Relaxed surfaces of PbCa3Se4 (Pm-3m)

Miller indices refer to the conventional cell with roughly a = 6.0 Å. A slab's termination, or an adsorbate's site, needn't be the most stable one. Unless it was free, the lattice is the bulk crystal's, which may come from another functional.

A (100) slab (9 Ca, 3 Pb and 12 Se atoms), relaxed in r2SCAN+rVV10 with the first 8 atoms held:
24
Lattice="5.9805 0 0 0 5.9805 0 0 0 29.9714" pbc="T T F"
Pb 0 0 13.491
Se 2.99 0 13.491
Se 0 2.99 13.491
Ca 2.99 2.99 13.491
Se 0 0 16.481
Ca 2.99 0 16.481
Ca 0 2.99 16.481
Se 2.99 2.99 16.481
Pb 0 0 7.548
Se 2.99 0 7.541
Se 0 2.99 7.541
Ca 2.99 2.99 7.647
Se 0 0 10.439
Ca 2.99 0 10.467
Ca 0 2.99 10.467
Se 2.99 2.99 10.556
Se 2.99 0 19.462
Se 0 2.99 19.462
Ca 2.99 2.99 19.458
Pb 0 0 19.555
Ca 2.99 0 22.354
Ca 0 2.99 22.354
Se 2.99 2.99 22.429
Se 0 0 22.623

A (110) slab (9 Ca, 3 Pb and 12 Se atoms), relaxed in r2SCAN+rVV10:
24
Lattice="5.9805 0 0 0 8.4578 0 0 0 27.7067" pbc="T T F"
Se 0 6.54 7.521
Ca 2.99 6.423 7.835
Pb 0 4.39 9.476
Se 2.99 4.256 9.612
Se 2.99 8.443 9.742
Ca 0 8.338 9.784
Se 0 2.068 11.737
Ca 2.99 2.115 11.695
Se 0 6.18 11.707
Ca 2.99 6.288 11.771
Pb 0 0.049 13.853
Ca 0 4.119 13.853
Se 2.99 4.175 13.853
Se 2.99 8.445 13.853
Ca 2.99 6.288 15.936
Se 0 2.068 15.97
Ca 2.99 2.115 16.011
Se 0 6.18 15.999
Ca 0 8.338 17.923
Se 2.99 8.443 17.965
Se 2.99 4.256 18.095
Pb 0 4.39 18.23
Ca 2.99 6.423 19.872
Se 0 6.54 20.186

A (310) slab (18 Ca, 6 Pb and 24 Se atoms), relaxed in r2SCAN+rVV10 with the first 20 atoms held:
48
Lattice="5.9805 0 0 0 18.9121 0 0 0 28.2585" pbc="T T F"
Se 0 4.728 12.238
Ca 2.99 4.728 12.238
Se 0 14.184 12.238
Ca 2.99 14.184 12.238
Pb 0 1.891 13.184
Se 2.99 1.891 13.184
Ca 0 11.347 13.184
Se 2.99 11.347 13.184
Se 0 8.51 14.129
Ca 2.99 8.51 14.129
Se 0 17.967 14.129
Ca 2.99 17.967 14.129
Ca 0 5.674 15.075
Se 2.99 5.674 15.075
Pb 0 15.13 15.075
Se 2.99 15.13 15.075
Se 0 2.837 16.02
Ca 2.99 2.837 16.02
Se 0 12.293 16.02
Ca 2.99 12.293 16.02
Se 2.99 18.749 7.626
Pb 0 18.761 7.641
Se 0 16.062 8.486
Ca 2.99 16.058 8.578
Pb 0 13.193 9.505
Se 2.99 13.199 9.463
Ca 2.99 0.704 10.305
Se 0 0.871 10.291
Se 0 10.41 10.406
Ca 2.99 10.421 10.465
Se 2.99 7.555 11.339
Ca 0 17.017 11.261
Pb 0 7.564 11.38
Se 2.99 16.957 11.383
Ca 0 18.901 16.83
Se 2.99 9.514 16.932
Se 2.99 0.033 16.959
Pb 0 9.468 17.046
Ca 2.99 16.098 17.786
Se 0 6.54 17.947
Ca 2.99 6.824 17.901
Se 0 16.17 18.002
Ca 0 13.322 18.698
Se 2.99 13.317 18.81
Ca 2.99 10.511 19.676
Se 0 10.619 19.883
Ca 0 7.838 20.46
Se 2.99 7.766 20.63

A (210) slab (12 Ca, 4 Pb and 16 Se atoms), relaxed in r2SCAN+rVV10 with the first 16 atoms held:
32
Lattice="5.9805 0 0 0 13.3729 0 0 0 24.381" pbc="T T F"
Se 0 1.337 10.185
Ca 2.99 1.337 10.185
Pb 0 8.024 10.185
Se 2.99 8.024 10.185
Se 0 5.349 11.522
Ca 2.99 5.349 11.522
Ca 0 12.036 11.522
Se 2.99 12.036 11.522
Pb 0 2.675 12.859
Se 2.99 2.675 12.859
Se 0 9.361 12.859
Ca 2.99 9.361 12.859
Se 0 0 14.196
Ca 2.99 0 14.196
Ca 0 6.686 14.196
Se 2.99 6.686 14.196
Se 0 6.563 7.541
Se 2.99 13.33 7.614
Pb 0 13.29 7.653
Ca 2.99 6.483 7.766
Se 2.99 3.979 8.944
Se 0 10.759 8.86
Ca 2.99 10.859 8.941
Ca 0 4.067 8.967
Ca 2.99 3.907 15.412
Se 0 4.091 15.542
Pb 0 10.489 15.535
Se 2.99 10.669 15.469
Ca 0 1.491 16.598
Ca 2.99 8.158 16.629
Se 2.99 1.424 16.789
Se 0 7.932 16.865
